Relaxed point defects in ZrSnNi4 (F-43m)

Each is one defect in a periodic cell, named by the atoms that it adds and removes. Nearby atoms may have rearranged, and its site needn't be the most stable one. Unless it was free, the lattice is the bulk crystal's, which may come from another functional.

One interstitial C atom (CNi32Sn8Zr8, net moment 6.9 μB), relaxed in r2SCAN with the lattice free:
49
Lattice="-6.9387 -0.0684 6.9388 0 6.8704 6.8703 -6.8704 0 -6.8703" pbc="T T T"
Ni -7.74 0.813 -4.311
Zr -10.271 0.03 -3.283
Ni -5.998 0.813 -2.57
Sn -8.279 2.022 -2.03
Ni -4.291 0.857 -0.865
Ni -11.347 0.767 -0.775
C -9.512 0.789 -0.798
Ni -5.998 2.561 -0.821
Ni -7.74 4.303 -0.821
Zr -7.026 0.03 -0.038
Zr -10.271 3.275 -0.038
Zr -3.482 3.334 0.043
Ni -2.574 0.857 0.852
Ni -7.766 2.535 0.928
Ni -6.054 4.247 0.908
Ni -9.534 0.767 1.037
Sn -12.077 1.599 1.767
Sn -5.197 1.619 1.758
Sn -8.682 5.104 1.758
Ni -7.791 0.801 2.65
Ni -9.5 2.51 2.65
Ni -2.618 2.561 2.559
Ni -4.347 4.247 2.615
Ni -11.151 4.292 2.57
Ni -6.054 5.954 2.615
Zr -6.91 3.391 3.471
Zr -3.482 6.819 3.528
Ni -11.249 2.529 4.333
Ni -4.367 2.535 4.327
Ni -2.618 4.303 4.301
Ni -7.766 5.934 4.327
Ni -6.089 0.801 4.352
Ni -9.5 4.212 4.352
Sn -8.637 1.664 5.198
Sn -5.197 5.104 5.243
Sn -12.077 5.095 5.263
Ni -2.573 6.01 6.005
Ni -6.089 2.51 6.061
Ni -7.791 4.212 6.061
Ni -9.534 5.825 6.096
Zr -0.097 6.819 6.913
Ni -6.009 4.292 7.712
Ni -4.293 6.008 7.725
Ni -7.772 2.529 7.81
Ni -11.288 5.884 7.849
Sn -8.702 5.095 8.638
Ni -6.009 6.02 9.441
Zr -6.743 3.558 10.174
Ni -7.772 5.922 11.203
